Relaxed structures: amorphous Si61Ta34Al5 oxynitride with 31% N

A learned potential made each cell by melting and quenching, and set its density. DFT then relaxed only the atoms.

A cell of the glass (AlN17O37Si18Ta10), relaxed in r2SCAN:
83
Lattice="10.5879 0 0 0 10.5879 0 0 0 10.5879" pbc="T T T"
Ta 9.055 2.189 0.217
O 10.469 6.427 0.207
O 4.21 10.409 0.192
O 3.488 2.259 0.407
O 5.179 4.281 0.443
O 2.803 4.945 0.564
N 0.256 9.005 0.602
Al 3.802 6.409 0.825
Si 3.741 3.732 1.031
O 7.426 5.43 1.089
O 2.549 7.503 1.346
O 9.833 1.19 1.674
O 8.154 9.575 1.706
N 9.11 3.522 1.845
Ta 0.901 6.77 1.804
Ta 4.445 10.568 2.044
Ta 9.881 9.53 2.107
Si 7.965 4.675 2.418
O 4.806 6.179 2.384
O 5.852 1.187 2.47
N 4.974 8.907 2.572
N 3.72 3.76 2.826
O 2.846 0.456 2.91
Si 9.93 2.417 2.881
N 1.292 5.362 3.016
N 10.24 7.74 3.016
O 6.538 4.005 3.077
N 1.024 2.528 3.306
Si 5.051 4.798 3.351
O 8.515 5.68 3.535
O 0.266 10.535 3.535
Si 2.066 3.943 3.556
Si 1.524 0.898 3.757
Ta 4.618 7.625 3.919
Ta 6.937 1.592 3.989
O 8.807 2.184 4.052
Si 9.297 6.954 4.19
O 2.79 7.637 4.168
O 7.347 10.437 4.529
N 5.116 5.771 4.763
O 8.187 7.944 4.842
Ta 1.613 6.319 5.128
N 2.213 4.391 5.238
O 1.88 0.826 5.309
N 5.763 2.111 5.284
O 5.664 8.551 5.272
O 10.299 6.453 5.364
Si 7.196 9.075 5.388
Si 5.46 5.608 6.439
O 7.034 5.119 6.52
N 2.251 6.897 6.717
Si 2.749 3.892 6.786
O 7.64 9.5 6.924
N 3.178 2.223 6.975
Ta 5.135 2.553 7.046
N 4.411 4.398 7.08
Ta 1.757 0.874 7.2
O 1.567 9.567 7.19
O 0.194 1.928 7.413
O 5.375 6.911 7.408
O 9.353 4.28 7.652
N 7.052 2.775 7.785
Si 7.717 4.326 7.761
Si 2.141 8.161 7.803
O 1.48 4.156 7.852
Si 0.058 3.415 8.121
O 3.596 8.552 8.433
Si 4.923 7.694 8.758
Ta 7.789 9.484 8.792
N 5.179 1.469 8.878
O 1.078 7.711 8.913
O 2.472 0.789 9.019
O 7.156 5.121 9.105
O 6.131 8.778 9.131
Si 6.81 1.874 9.2
O 9.113 8.264 9.194
N 8.065 0.689 9.531
O 10.323 2.998 9.69
Si 3.819 1.103 9.843
Si 10.521 7.881 10.003
O 4.761 6.798 10.051
N 7.276 2.9 10.521
Si 6.705 4.523 10.548

A cell of the glass (Al2N15O35Si16Ta9), relaxed in r2SCAN:
77
Lattice="10.2986 0 0 0 10.2986 0 0 0 10.2986" pbc="T T T"
O 1.665 5.769 0.23
O 7.082 5.335 0.301
O 9.745 8.841 0.322
O 2.919 1.975 0.622
Si 1.434 1.261 0.748
O 1.7 9.964 1.037
O 6.322 8.656 1.312
Si 0.448 9.015 1.533
Si 0.905 5.958 1.627
Si 7.834 5.007 1.677
O 0.466 1.881 1.812
N 9.465 5.332 1.965
O 0.935 7.533 2.041
O 7.929 1.711 2.57
O 10.065 9.794 2.824
N 6.878 4.308 2.868
N 1.476 4.903 2.864
Si 5.971 8.443 2.89
Al 9.592 1.381 2.988
O 4.204 4.757 3.141
O 5.736 6.835 3.203
O 5.413 1.904 3.319
O 4.761 9.472 3.253
O 2.821 2.478 3.448
Si 6.893 2.575 3.438
Si 10.189 4.632 3.457
Si 2.814 4.108 3.637
Ta 3.812 0.825 3.75
Si 5.637 5.268 3.718
O 9.815 3.077 3.75
O 7.27 8.79 3.796
O 2.199 10.058 3.957
O 9.745 0.939 4.838
Ta 0.468 9.698 4.835
N 9.818 5.121 5.015
N 7.355 2.731 5.1
O 2.687 4.377 5.246
Si 7.818 8.496 5.296
N 5.75 4.944 5.416
N 9.537 8.238 5.362
O 4.07 1.018 5.556
Ta 9.233 3.296 5.706
N 7.291 7.101 6.088
O 7.334 9.837 6.148
O 1.367 10.109 6.475
Si 5.929 6.195 6.594
Ta 9.204 6.446 6.598
Ta 6.635 3.594 6.78
O 4.63 7.13 6.803
N 0.593 2.832 6.86
Ta 1.751 4.487 6.898
N 8.304 4.658 6.892
Si 4.195 0.746 7.139
O 0.819 6.049 7.136
O 4.078 9.466 7.406
O 8.211 2.339 7.482
Ta 7.452 0.607 7.66
N 5.635 1.562 7.702
Ta 0.957 1.169 7.77
O 9.539 0.075 7.984
N 5.97 5.138 7.997
Si 4.197 8.016 8.083
N 2.995 1.41 8.159
O 9.131 7.458 8.197
N 2.825 4.475 8.412
O 2.914 7.295 8.768
Al 9.06 8.966 9.064
N 7.375 9.799 9.246
O 5.296 8.147 9.266
Si 2.924 5.793 9.468
O 0.74 1.484 9.606
Ta 4.276 1.905 9.621
Si 5.717 4.958 9.656
O 5.46 3.351 9.955
Si 6.036 9.295 10.145
O 4.389 5.699 10.241
O 5.036 0.322 10.28

A cell of the glass (AlN17O37Si18Ta10), relaxed in r2SCAN:
83
Lattice="10.5879 0 0 0 10.5879 0 0 0 10.5879" pbc="T T T"
N 7.857 7.214 0.061
Ta 5.876 8.118 0.074
N 9.06 2.679 0.157
N 6.031 2.861 0.17
Ta 3.027 5.648 0.227
O 4.481 6.725 0.497
O 3.57 3.939 0.551
N 5.075 9.627 0.669
Si 3.654 10.504 1.031
Si 4.699 2.918 1.249
O 3.921 1.512 1.331
Ta 7.735 3.064 1.393
O 0.575 10.516 1.473
O 1.685 5.875 1.55
Si 7.99 6.565 1.589
O 7.79 4.962 1.696
O 6.623 7.43 2.095
O 6.834 1.793 2.518
O 5.091 3.724 2.624
O 9.155 7.055 2.587
N 3.045 10.024 2.564
O 9.256 2.628 2.775
Si 1.345 10.144 2.866
Si 1.797 5.299 3.104
O 1.353 3.708 3.178
O 0.811 8.689 3.357
O 3.367 5.415 3.467
Si 6.224 7.516 3.695
O 5.091 8.607 3.771
Ta 0.035 2.53 3.946
Si 4.779 4.739 3.893
Si 4.155 9.931 3.867
Si 6.639 1.253 4.044
O 5.849 5.994 4.003
O 7.606 10.523 4.035
O 5.094 0.645 4.121
N 0.891 0.672 4.072
N 0.855 6.16 4.19
Ta 10.043 7.643 4.173
O 7.538 8.019 4.57
O 3.235 9.577 5.131
N 10.054 3.917 5.246
Si 7.98 9.509 5.214
N 7.164 2.289 5.273
O 4.851 4.043 5.308
N 9.675 9.384 5.365
Si 0.208 0.147 5.6
Si 0.195 5.409 5.567
O 9.911 1.518 5.733
N 9.587 6.578 5.79
Ta 8.474 3.175 6.227
O 6.9 9.911 6.432
Al 5.72 4.649 6.728
N 7.609 4.908 6.707
Si 2.832 9.553 6.669
O 1.223 5.38 6.825
N 1.477 10.574 6.86
O 4.884 6.18 6.999
Si 8.496 6.33 7.069
O 2.868 8.018 7.202
O 7.77 7.741 7.48
O 4.034 10.319 7.548
N 1.867 3.018 7.831
Si 3.905 6.988 7.932
O 9.105 2.668 8.004
Ta 5.94 9.924 8.013
O 5.524 3.592 8.103
Si 1.729 4.706 8.189
Ta 2.301 1.324 8.329
O 9.473 6.354 8.451
O 6.242 1.058 8.568
O 4.938 8.049 8.809
N 2.906 5.85 8.858
O 3.934 1.813 9.242
Si 5.46 2.429 9.167
Ta 8.871 8.014 9.218
Ta 10.312 2.817 9.391
O 7.105 9.248 9.379
O 0.751 4.515 9.523
N 0.767 1.167 9.584
N 10.34 9.067 9.798
O 2.512 10.128 10.441
Si 0.789 10.235 10.461

A cell of the glass (AlN17O37Si18Ta10), relaxed in r2SCAN:
83
Lattice="10.5879 0 0 0 10.5879 0 0 0 10.5879" pbc="T T T"
Si 1.696 1.546 0.035
N 0.496 6.313 0.018
Ta 5.97 9.926 0.133
Si 4.172 3.118 0.215
O 3.338 4.526 0.492
N 8.428 5.721 0.53
Si 6.933 6.633 0.647
O 3.131 1.962 0.736
N 7.058 8.322 0.91
O 0.518 2.131 0.993
O 4.302 9.898 1.043
O 5.572 2.917 1.079
Si 2.668 9.72 1.237
N 7.277 0.289 1.286
Si 9.959 5.939 1.254
O 2.453 8.116 1.56
Ta 8.761 9.013 1.702
O 8.766 2.788 1.833
O 5.936 6.081 1.796
Ta 7.054 2.056 1.957
Si 10.376 3.051 2.127
O 9.641 7.367 2.094
N 10.578 4.72 2.253
O 9.986 10.42 2.377
O 2.026 10.546 2.529
Si 2.616 7.385 3.029
O 3.741 6.21 3.122
Si 0.583 0.514 3.18
Si 5.375 6.22 3.307
N 0.382 2.186 3.534
O 8.09 9.001 3.598
O 1.272 6.923 3.703
N 6.722 2.088 3.837
Al 0.09 5.649 3.873
O 3.235 8.69 3.881
O 5.596 7.61 4.134
O 9.02 6.043 4.228
N 6.269 5.145 4.327
O 3.448 0.779 4.451
Si 2.555 10.024 4.638
O 0.936 10.405 4.691
Si 0.568 2.935 5.1
O 4.304 3.139 5.105
Ta 6.165 3.285 5.123
O 0.537 4.506 5.078
Si 7.742 5.724 5.081
Ta 7.763 8.862 5.405
Ta 4.697 8.493 5.627
Si 3.41 1.855 5.669
O 9.77 2.353 5.924
O 7.951 4.285 5.901
N 6.092 9.664 5.878
O 7.556 7.042 6.035
N 1.808 2.327 6.089
O 3.075 9.463 6.07
N 9.154 9.851 6.286
Ta 10.297 0.578 6.831
N 6.56 2.469 7.128
N 3.974 1.514 7.189
O 4.64 7.434 7.188
Ta 8.363 2.981 7.366
O 1.064 10.402 7.833
Ta 2.628 3.043 8.021
O 9.176 1.436 8.137
Si 5.26 1.826 8.224
N 2.212 4.933 8.353
O 3.379 9.29 8.647
O 8.413 4.309 8.678
O 9.201 6.859 8.741
Si 4.424 8.047 8.69
O 1.075 8.13 8.897
Si 1.839 9.575 8.974
N 1.473 2.215 9.125
N 4.419 3.025 9.131
O 5.852 0.743 9.328
O 5.779 8.688 9.25
Si 8.209 5.745 9.419
O 6.633 6.194 9.636
O 3.756 6.993 9.709
Si 10.353 7.58 9.686
Ta 2.363 5.731 9.974
O 9.681 8.795 10.539
N 1.795 10.371 10.507

A cell of the glass (Al2N15O35Si16Ta9), relaxed in r2SCAN:
77
Lattice="10.2986 0 0 0 10.2986 0 0 0 10.2986" pbc="T T T"
O 4.009 7.981 0.039
O 2.482 3.09 0.074
Al 6.703 3.682 0.117
Al 8.029 1.098 0.397
N 4.984 4.325 0.444
Ta 8.308 6.735 0.385
Ta 0.584 2.796 0.594
N 3.52 0.397 0.65
O 6.473 1.933 0.652
O 7.717 4.999 0.737
Si 2.779 7.33 0.866
Si 1.842 0.069 1.061
O 9.212 2.114 1.086
N 1.746 8.654 1.538
Ta 5.289 0.598 1.585
O 7.491 10.211 1.657
Si 4.9 5.422 1.816
N 9.17 7.868 1.76
O 3.437 6.223 1.863
O 5.989 6.767 1.871
O 1.421 1.103 2.291
O 0.609 3.801 2.296
O 5.08 9.235 2.46
Si 0.371 8.295 2.552
Si 8.387 9.184 2.595
O 4.97 1.695 2.991
Si 5.832 7.925 3.044
N 9.893 9.747 3.229
N 5.273 4.722 3.367
O 7.274 8.489 3.56
O 0.798 7.198 3.651
Si 0.734 0.679 3.782
N 2.673 3.196 3.892
Si 1.043 3.6 3.872
Ta 4.388 3.146 4.315
O 5.029 7.294 4.294
N 0.252 2.163 4.607
Si 5.296 5.753 4.802
N 1.853 10.212 4.793
O 0.993 4.973 4.93
Si 0.539 6.651 5.165
O 9.24 6.593 5.476
O 6.704 5.836 5.645
N 4.078 4.951 5.665
O 4.768 2.227 6.01
Si 0.363 2.074 6.377
N 1.31 7.671 6.352
Si 7.969 6.431 6.477
Ta 1.953 9.604 6.499
O 1.814 2.814 6.721
Ta 2.565 4.524 6.784
O 9.451 2.964 7.01
O 7.601 7.935 7.093
N 0.465 0.542 7.19
O 6.28 0.46 7.327
Si 4.848 1.332 7.358
N 3.671 0.067 7.452
O 8.422 5.323 7.61
O 1.14 5.48 7.578
Si 8.888 3.863 8.247
O 3.495 4.511 8.399
Ta 7.206 9.394 8.353
Ta 0.959 7.174 8.508
O 2.293 8.624 8.585
O 10.124 8.732 8.646
Si 10.209 0.066 8.791
O 4.623 2.272 8.757
O 7.576 3.268 8.957
N 8.508 0.295 9.099
Ta 3.817 9.605 9.325
O 10.122 3.703 9.407
Si 3.879 3.525 9.646
O 9.716 6.442 9.573
O 5.7 9.833 9.589
O 7.27 7.896 9.693
N 0.859 0.7 10.1
O 1.898 6.539 10.058

A cell of the glass (AlN17O37Si18Ta10), relaxed in r2SCAN:
83
Lattice="10.5879 0 0 0 10.5879 0 0 0 10.5879" pbc="T T T"
N 7.504 6.12 0.053
Si 4.913 3.547 0.319
O 1.184 0.628 0.396
N 8.891 3.134 0.53
Ta 9.302 5.219 0.833
O 5.966 9.925 0.961
Si 7.523 10.475 0.981
O 5.317 4.854 1.167
Si 10.2 8.62 1.181
O 8.775 9.425 1.219
O 9.924 7.058 1.275
O 4.098 2.602 1.363
Si 6.626 5.773 1.491
Al 9.172 2.036 1.93
Si 1.18 0.395 2.049
Ta 4.42 10.132 2.131
O 0.034 4.799 2.214
O 7.872 5.076 2.248
N 7.688 1.024 2.291
N 0.806 9.27 2.365
O 5.913 6.902 2.496
N 2.772 0.754 2.601
O 0.044 1.411 2.575
O 3.668 8.469 2.588
Si 3.303 2.374 2.772
O 2.147 3.479 2.984
N 5.382 0.03 3.546
Ta 1.353 5.095 3.571
N 2.935 6.31 3.661
Si 6.901 0.745 3.806
Ta 1.843 8.213 3.823
Ta 4.804 7.065 4.012
O 4.227 2.764 4.081
N 0.421 6.936 4.073
O 6.674 2.13 4.673
O 7.772 10.273 4.727
O 8.469 6.033 4.849
N 5.437 5.378 4.97
O 3.714 8.473 4.979
Ta 5.395 3.429 5.389
N 0.641 4.639 5.385
N 6.462 7.847 5.362
Ta 10.125 6.324 5.689
N 1.398 9.043 5.676
Si 7.549 9.126 5.842
Ta 6.992 6.123 6.084
O 9.109 8.384 6.105
Si 3.053 9.133 6.321
O 1.514 2.017 6.419
O 7.078 3.932 6.398
O 3.374 0.139 6.496
Si 0.777 3.458 6.659
O 9.81 3.019 6.919
O 4.257 3.491 6.94
O 8.853 5.389 7.174
O 7.116 9.892 7.247
Si 8.457 3.812 7.315
Ta 0.16 8.881 7.278
Si 2.279 0.938 7.411
N 0.419 6.962 7.551
N 3.483 8.215 7.657
N 1.683 4.272 7.943
O 6.663 6.532 7.933
O 9.432 9.917 8.192
N 1.384 10.305 8.23
Si 3.238 3.479 8.276
O 2.979 1.885 8.527
O 7.923 3.076 8.607
Si 0.969 5.727 8.715
Si 7.905 9.978 8.708
Ta 3.511 7.77 9.397
O 7.524 8.571 9.429
Si 6.816 7.111 9.458
O 4 4 9.613
O 2.204 6.409 9.564
O 10.367 5.309 9.741
O 5.245 7.324 9.931
Si 1.441 10.032 9.923
N 7.776 0.62 9.965
Si 7.756 2.4 10.065
O 0.336 8.875 10.278
O 2.93 9.368 10.305
O 6.189 2.72 10.425
